Relaxed structures: P-3m1 Ta2C(0001) on P-3m1 HfTe2(0001)

12 cells of Ta2C(0001) on 7 of HfTe2(0001), with [1-100] along [5-4-10]; the film is strained by −2.4% and −2.4% in the plane and +1.8% along its normal. The learned potential PET-MAD placed the film on the substrate, for up to three pairs of terminations. DFT then relaxed up to 6 Å on each side of the interface, with the rest of the substrate held and the rest of the film rigid, and the same atoms of each slab alone.

The interface (36 C, 14 Hf, 72 Ta and 28 Te atoms), relaxed in r2SCAN+rVV10:
150
Lattice="-1.982 10.2989 0 -7.9281 -6.8659 0 0 0 40.32" pbc="T T F"
Te -7.931 -2.292 7.425
Te -3.967 -2.292 7.425
Te -5.949 1.141 7.425
Te -1.985 1.141 7.425
Te -7.931 4.574 7.425
Te -3.967 4.574 7.425
Te -1.985 8.007 7.425
Hf -5.95 -3.442 9.18
Hf -7.932 -0.009 9.18
Hf -3.968 -0.009 9.18
Hf -5.95 3.424 9.18
Hf -1.986 3.424 9.18
Hf -3.968 6.857 9.18
Hf -1.986 10.29 9.18
Te -7.932 -4.578 10.927
Te -5.95 -1.145 10.927
Te -1.986 -1.145 10.927
Te -7.932 2.288 10.927
Te -3.968 2.288 10.927
Te -5.95 5.721 10.927
Te -1.986 5.721 10.927
Te -1.884 1.188 14.149
Te -3.956 -2.37 14.164
Te -5.997 1.224 14.17
Te -7.905 4.593 14.192
Te -1.974 7.955 14.246
Te -7.974 -2.227 14.273
Te -3.879 4.611 14.254
Hf -3.94 0.011 15.693
Hf -6.009 -3.43 15.9
Hf -9.829 3.393 15.902
Hf -5.899 3.536 15.913
Hf -7.854 0.063 15.991
Hf -1.966 3.369 15.993
Hf -3.979 6.913 15.98
Te -5.804 -1.146 17.608
Te -2.007 -1.018 17.607
Te -4.014 2.194 17.61
Te -7.881 -4.654 17.798
Te -7.847 2.375 17.791
Te -6.011 5.774 17.796
Te -1.96 5.744 17.879
Ta -6.273 -3.958 20.23
Ta -9.238 3.441 20.214
Ta -6.233 4.039 20.219
Ta -8.242 -1.674 20.33
Ta -5.287 -1.107 20.335
Ta -2.289 -0.566 20.335
Ta -7.241 1.171 20.307
Ta -4.263 1.763 20.334
Ta -1.314 2.317 20.307
Ta -3.274 4.605 20.338
Ta -5.261 6.907 20.311
Ta -2.305 7.46 20.33
C -7.574 -5.118 21.518
C -7.582 2.898 21.519
C -6.592 5.748 21.521
C -6.589 -2.266 21.57
C -3.62 -1.687 21.581
C -8.579 0.029 21.573
C -5.598 0.607 21.579
C -2.621 1.173 21.577
C -4.614 3.469 21.572
C -1.631 4.043 21.577
C -3.612 6.317 21.58
C -2.616 9.19 21.566
Ta -7.906 -3.411 22.823
Ta -4.937 -2.841 22.824
Ta -6.92 -0.547 22.842
Ta -3.945 0.032 22.844
Ta -0.961 0.607 22.822
Ta -8.896 1.755 22.819
Ta -5.937 2.325 22.824
Ta -2.96 2.892 22.843
Ta -7.91 4.606 22.776
Ta -4.948 5.18 22.824
Ta -3.94 8.045 22.844
Ta -1.964 5.752 22.857
Ta -6.256 -3.976 25.292
Ta -8.238 -1.688 25.292
Ta -5.265 -1.115 25.292
Ta -2.292 -0.543 25.292
Ta -7.247 1.173 25.292
Ta -4.274 1.745 25.292
Ta -1.301 2.318 25.292
Ta -9.229 3.462 25.292
Ta -6.256 4.034 25.292
Ta -3.283 4.606 25.292
Ta -5.265 6.895 25.292
Ta -2.292 7.467 25.292
C -7.577 -5.121 26.575
C -6.586 -2.26 26.575
C -3.613 -1.688 26.575
C -8.568 0.028 26.575
C -5.595 0.6 26.575
C -2.622 1.173 26.575
C -7.577 2.889 26.575
C -4.604 3.461 26.575
C -1.631 4.034 26.575
C -6.586 5.75 26.575
C -3.613 6.322 26.575
C -2.622 9.183 26.575
Ta -7.907 -3.405 27.858
Ta -4.934 -2.833 27.858
Ta -6.916 -0.544 27.858
Ta -3.943 0.028 27.858
Ta -0.97 0.6 27.858
Ta -8.898 1.745 27.858
Ta -5.925 2.317 27.858
Ta -2.952 2.889 27.858
Ta -7.907 4.605 27.858
Ta -4.934 5.178 27.858
Ta -1.961 5.75 27.858
Ta -3.943 8.038 27.858
Ta -6.261 -3.978 30.296
Ta -8.243 -1.69 30.296
Ta -5.27 -1.118 30.296
Ta -2.297 -0.546 30.296
Ta -7.252 1.171 30.296
Ta -4.279 1.743 30.296
Ta -1.306 2.315 30.296
Ta -9.234 3.46 30.296
Ta -6.261 4.032 30.296
Ta -3.288 4.604 30.296
Ta -5.27 6.893 30.296
Ta -2.297 7.465 30.296
C -7.582 -5.123 31.587
C -6.591 -2.262 31.587
C -3.618 -1.69 31.587
C -8.573 0.027 31.587
C -5.6 0.599 31.587
C -2.627 1.171 31.587
C -7.582 2.887 31.587
C -4.609 3.46 31.587
C -1.636 4.032 31.587
C -6.591 5.748 31.587
C -3.618 6.321 31.587
C -2.627 9.181 31.587
Ta -7.911 -3.404 32.884
Ta -4.938 -2.832 32.884
Ta -6.92 -0.543 32.884
Ta -3.947 0.029 32.884
Ta -0.974 0.601 32.884
Ta -8.902 1.746 32.884
Ta -5.929 2.318 32.884
Ta -2.956 2.89 32.884
Ta -7.911 4.606 32.884
Ta -4.938 5.179 32.884
Ta -1.965 5.751 32.884
Ta -3.947 8.039 32.884

The strained slab of P-3m1 Ta2C(0001) alone (36 C and 72 Ta atoms), relaxed in r2SCAN+rVV10:
108
Lattice="-1.982 10.2989 0 -7.9281 -6.8659 0 0 0 25.92" pbc="T T F"
Ta -6.239 -3.981 6.694
Ta -8.221 -1.693 6.694
Ta -5.248 -1.121 6.694
Ta -2.275 -0.549 6.694
Ta -7.23 1.168 6.694
Ta -4.256 1.74 6.694
Ta -1.284 2.312 6.694
Ta -9.212 3.457 6.694
Ta -6.239 4.029 6.694
Ta -3.265 4.601 6.694
Ta -5.248 6.89 6.694
Ta -2.275 7.462 6.694
C -7.56 -5.126 7.945
C -6.569 -2.265 7.945
C -3.596 -1.693 7.945
C -8.551 0.024 7.945
C -5.578 0.596 7.945
C -2.605 1.168 7.945
C -7.56 2.885 7.945
C -4.587 3.457 7.945
C -1.614 4.029 7.945
C -6.569 5.745 7.945
C -3.596 6.318 7.945
C -2.605 9.178 7.945
Ta -7.89 -3.409 9.206
Ta -4.917 -2.837 9.206
Ta -6.899 -0.549 9.206
Ta -3.926 0.024 9.206
Ta -0.953 0.596 9.206
Ta -8.881 1.74 9.206
Ta -5.908 2.312 9.206
Ta -2.935 2.884 9.206
Ta -7.89 4.601 9.206
Ta -4.917 5.173 9.206
Ta -1.944 5.745 9.207
Ta -3.926 8.034 9.206
Ta -6.246 -3.979 11.676
Ta -8.228 -1.69 11.676
Ta -5.255 -1.118 11.676
Ta -2.282 -0.546 11.676
Ta -7.237 1.171 11.676
Ta -4.264 1.743 11.676
Ta -1.291 2.315 11.676
Ta -9.219 3.459 11.676
Ta -6.246 4.032 11.676
Ta -3.273 4.604 11.676
Ta -5.255 6.893 11.676
Ta -2.282 7.465 11.676
C -7.568 -5.124 12.96
C -6.577 -2.263 12.96
C -3.603 -1.69 12.96
C -8.559 0.026 12.96
C -5.585 0.598 12.96
C -2.612 1.17 12.96
C -7.568 2.887 12.96
C -4.595 3.459 12.96
C -1.622 4.031 12.96
C -6.577 5.748 12.96
C -3.604 6.32 12.96
C -2.613 9.181 12.96
Ta -7.897 -3.407 14.243
Ta -4.924 -2.835 14.243
Ta -6.906 -0.547 14.243
Ta -3.933 0.026 14.243
Ta -0.96 0.598 14.243
Ta -8.888 1.742 14.243
Ta -5.915 2.314 14.243
Ta -2.942 2.886 14.243
Ta -7.897 4.603 14.243
Ta -4.924 5.175 14.243
Ta -1.951 5.747 14.243
Ta -3.933 8.036 14.243
Ta -6.251 -3.981 16.68
Ta -8.233 -1.692 16.68
Ta -5.26 -1.12 16.68
Ta -2.287 -0.548 16.68
Ta -7.242 1.169 16.68
Ta -4.269 1.741 16.68
Ta -1.296 2.313 16.68
Ta -9.224 3.457 16.68
Ta -6.251 4.029 16.68
Ta -3.278 4.602 16.68
Ta -5.26 6.89 16.68
Ta -2.287 7.462 16.68
C -7.573 -5.125 17.972
C -6.582 -2.264 17.972
C -3.609 -1.692 17.972
C -8.564 0.024 17.972
C -5.591 0.597 17.972
C -2.618 1.169 17.972
C -7.573 2.885 17.972
C -4.6 3.457 17.972
C -1.627 4.029 17.972
C -6.582 5.746 17.972
C -3.609 6.318 17.972
C -2.618 9.179 17.972
Ta -7.902 -3.406 19.268
Ta -4.929 -2.834 19.268
Ta -6.911 -0.545 19.268
Ta -3.938 0.027 19.268
Ta -0.965 0.599 19.268
Ta -8.893 1.743 19.268
Ta -5.92 2.316 19.268
Ta -2.946 2.888 19.268
Ta -7.902 4.604 19.268
Ta -4.929 5.176 19.268
Ta -1.956 5.748 19.268
Ta -3.938 8.037 19.268
